Relaxed surfaces of CsPtPdGe2 (I-4m2)

Miller indices refer to the conventional cell with roughly a = 4.2 Å, c = 14.3 Å. A slab's termination, or an adsorbate's site, needn't be the most stable one. Unless it was free, the lattice is the bulk crystal's, which may come from another functional.

A (001) slab (4 Cs, 8 Ge, 4 Pd and 4 Pt atoms), relaxed in r2SCAN:
20
Lattice="5.9003 0 0 0 5.9003 0 0 0 31.2648" pbc="T T F"
Cs 0 0 8.532
Ge 2.95 0 10.571
Ge 0 2.95 10.571
Pt 1.477 1.477 11.916
Pd 4.419 1.481 11.921
Pd 1.481 4.419 11.921
Pt 4.423 4.423 11.916
Ge 0 0 13.247
Ge 2.95 2.95 13.263
Cs 2.95 0 15.632
Cs 0 2.95 15.632
Ge 0 0 18.002
Ge 2.95 2.95 18.018
Pd 1.469 1.469 19.344
Pt 4.427 1.473 19.349
Pt 1.473 4.427 19.349
Pd 4.431 4.431 19.344
Ge 2.95 0 20.694
Ge 0 2.95 20.694
Cs 2.95 2.95 22.733

A (001) slab with H added as an adsorbate (8 Cs, 16 Ge, 1 H, 8 Pd and 8 Pt atoms), relaxed in r2SCAN with the first 22 atoms held:
41
Lattice="5.9003 5.9003 0 -5.9003 5.9003 0 0 0 31.2648" pbc="T T F"
Cs 0 0 7.282
Cs 0 5.9 7.282
Ge 0 2.95 9.321
Ge -2.95 5.9 9.321
Ge 2.95 5.9 9.321
Ge 0 8.85 9.321
Pd -1.481 1.481 10.671
Pt 1.477 1.477 10.666
Pd -4.419 4.419 10.671
Pt -1.477 4.423 10.666
Pd 1.481 4.419 10.671
Pt 4.423 4.423 10.666
Pd -1.481 7.382 10.671
Pt 1.477 7.377 10.666
Ge 0 0 11.997
Ge -2.95 2.95 12.013
Ge 2.95 2.95 12.013
Ge 0 5.9 11.997
Cs 0 2.95 14.382
Cs -2.95 5.9 14.382
Cs 2.95 5.9 14.382
Cs 0 8.85 14.382
Ge 0.004 5.916 16.763
Ge 2.928 8.843 16.786
Ge -2.928 8.857 16.786
Ge -0.004 11.785 16.763
Pd -1.515 4.472 18.09
Pt 1.508 4.462 18.093
Pd -4.386 7.329 18.09
Pt 4.393 7.339 18.093
Pt -1.463 7.378 18.112
Pd 1.463 7.37 18.124
Pd -1.463 10.331 18.124
Pt 1.463 10.323 18.112
Ge 0 2.95 19.233
Ge -2.95 5.9 19.485
Ge 2.95 5.9 19.486
Ge 0 8.85 19.473
H 0 2.95 20.836
Cs 2.923 2.947 21.479
Cs -2.923 2.953 21.479

A (001) slab with H added as an adsorbate (8 Cs, 16 Ge, 1 H, 8 Pd and 8 Pt atoms), relaxed in r2SCAN with the first 22 atoms held:
41
Lattice="5.9003 5.9003 0 -5.9003 5.9003 0 0 0 31.2648" pbc="T T F"
Cs 0 0 7.282
Cs 0 5.9 7.282
Ge 0 2.95 9.321
Ge -2.95 5.9 9.321
Ge 2.95 5.9 9.321
Ge 0 8.85 9.321
Pd -1.481 1.481 10.671
Pt 1.477 1.477 10.666
Pd -4.419 4.419 10.671
Pt -1.477 4.423 10.666
Pd 1.481 4.419 10.671
Pt 4.423 4.423 10.666
Pd -1.481 7.382 10.671
Pt 1.477 7.377 10.666
Ge 0 0 11.997
Ge -2.95 2.95 12.013
Ge 2.95 2.95 12.013
Ge 0 5.9 11.997
Cs 0 2.95 14.382
Cs -2.95 5.9 14.382
Cs 2.95 5.9 14.382
Cs 0 8.85 14.382
Ge 0.027 5.907 16.718
Ge 2.896 2.927 16.778
Ge -2.979 2.989 16.76
Ge 0.023 11.776 16.765
Pd -1.461 4.435 18.049
Pt 4.41 7.368 18.027
Pt 1.447 4.426 18.107
Pd 4.404 4.416 18.059
Pt -1.454 7.38 18.05
Pd 1.451 7.415 18.096
Pt -4.414 4.432 18.238
Pd -4.389 7.32 18.18
H -4.67 5.764 19.298
Ge -0.044 2.923 19.42
Ge 2.953 5.917 19.404
Ge -0.061 8.843 19.478
Ge -2.691 5.909 19.583
Cs 2.881 3.023 21.5
Cs 2.935 8.802 21.498

A (001) slab with H added as an adsorbate (8 Cs, 16 Ge, 1 H, 8 Pd and 8 Pt atoms), relaxed in r2SCAN with the first 22 atoms held:
41
Lattice="5.9003 5.9003 0 -5.9003 5.9003 0 0 0 31.2648" pbc="T T F"
Cs 0 0 7.282
Cs 0 5.9 7.282
Ge 0 2.95 9.321
Ge -2.95 5.9 9.321
Ge 2.95 5.9 9.321
Ge 0 8.85 9.321
Pd -1.481 1.481 10.671
Pt 1.477 1.477 10.666
Pd -4.419 4.419 10.671
Pt -1.477 4.423 10.666
Pd 1.481 4.419 10.671
Pt 4.423 4.423 10.666
Pd -1.481 7.382 10.671
Pt 1.477 7.377 10.666
Ge 0 0 11.997
Ge -2.95 2.95 12.013
Ge 2.95 2.95 12.013
Ge 0 5.9 11.997
Cs 0 2.95 14.382
Cs -2.95 5.9 14.382
Cs 2.95 5.9 14.382
Cs 0 8.85 14.382
Ge -0.021 5.919 16.682
Ge -2.922 8.824 16.717
Ge -2.899 2.903 16.766
Ge 5.852 5.947 16.8
Pt -4.423 4.424 18.042
Pt 1.468 4.434 17.965
Pd 1.482 1.51 18.078
Pd -1.444 4.43 18.079
Pd 4.391 4.418 18.081
Pd 1.47 7.346 18.076
Pt -1.461 7.362 18.076
Pt -1.483 1.484 18.314
Ge -2.971 5.879 19.401
Ge 0.024 8.872 19.401
Ge 0.082 3.064 19.5
Ge 2.839 5.822 19.493
H -1.026 1.085 19.834
Cs -2.949 2.954 21.468
Cs -2.867 8.775 21.505

A (001) slab with CO added as an adsorbate (1 C, 8 Cs, 16 Ge, 1 O, 8 Pd and 8 Pt atoms), relaxed in r2SCAN with the first 22 atoms held:
42
Lattice="5.9003 5.9003 0 -5.9003 5.9003 0 0 0 31.2648" pbc="T T F"
Cs 0 0 7.282
Cs 0 5.9 7.282
Ge 0 2.95 9.321
Ge -2.95 5.9 9.321
Ge 2.95 5.9 9.321
Ge 0 8.85 9.321
Pd -1.481 1.481 10.671
Pt 1.477 1.477 10.666
Pd -4.419 4.419 10.671
Pt -1.477 4.423 10.666
Pd 1.481 4.419 10.671
Pt 4.423 4.423 10.666
Pd -1.481 7.382 10.671
Pt 1.477 7.377 10.666
Ge 0 0 11.997
Ge -2.95 2.95 12.013
Ge 2.95 2.95 12.013
Ge 0 5.9 11.997
Cs 0 2.95 14.382
Cs -2.95 5.9 14.382
Cs 2.95 5.9 14.382
Cs 0 8.85 14.382
Ge -0.015 5.915 16.741
Ge -2.953 2.953 16.767
Ge -5.899 5.899 16.751
Ge -2.938 8.838 16.76
Pt -1.474 1.474 18.097
Pt -4.427 4.427 18.11
Pd -1.472 4.439 18.096
Pt 1.471 4.429 18.061
Pd -4.427 7.367 18.095
Pt -1.475 7.375 18.127
Pd 1.461 7.373 18.096
Pd -1.467 10.327 18.095
Ge 0.01 2.963 19.428
Ge 2.937 5.89 19.428
Ge -2.959 5.891 19.464
Ge 0.009 8.859 19.464
Cs -2.893 2.893 21.535
Cs 2.95 2.95 21.519
C -5.212 5.212 21.911
O -0.116 0.116 22.002

A (001) slab with CO added as an adsorbate (1 C, 8 Cs, 16 Ge, 1 O, 8 Pd and 8 Pt atoms), relaxed in r2SCAN with the first 22 atoms held:
42
Lattice="5.9003 5.9003 0 -5.9003 5.9003 0 0 0 31.2648" pbc="T T F"
Cs 0 0 7.282
Cs 0 5.9 7.282
Ge 0 2.95 9.321
Ge -2.95 5.9 9.321
Ge 2.95 5.9 9.321
Ge 0 8.85 9.321
Pd -1.481 1.481 10.671
Pt 1.477 1.477 10.666
Pd -4.419 4.419 10.671
Pt -1.477 4.423 10.666
Pd 1.481 4.419 10.671
Pt 4.423 4.423 10.666
Pd -1.481 7.382 10.671
Pt 1.477 7.377 10.666
Ge 0 0 11.997
Ge -2.95 2.95 12.013
Ge 2.95 2.95 12.013
Ge 0 5.9 11.997
Cs 0 2.95 14.382
Cs -2.95 5.9 14.382
Cs 2.95 5.9 14.382
Cs 0 8.85 14.382
Ge 0 0 16.751
Ge -2.95 2.95 16.762
Ge 2.95 2.95 16.763
Ge 0 5.9 16.753
Pt -1.474 1.474 18.09
Pd 1.47 1.47 18.088
Pt -4.426 4.426 18.09
Pd -1.47 4.431 18.097
Pt 1.474 4.426 18.1
Pd 4.43 4.43 18.088
Pt -1.474 7.375 18.1
Pd 1.47 7.37 18.097
Ge 0 2.942 19.445
Ge -2.958 5.9 19.445
Ge 2.958 5.901 19.445
Ge 0 8.858 19.445
C 0 0 21.503
Cs -2.95 2.95 21.52
Cs 2.95 2.95 21.521
O 0 0 22.648
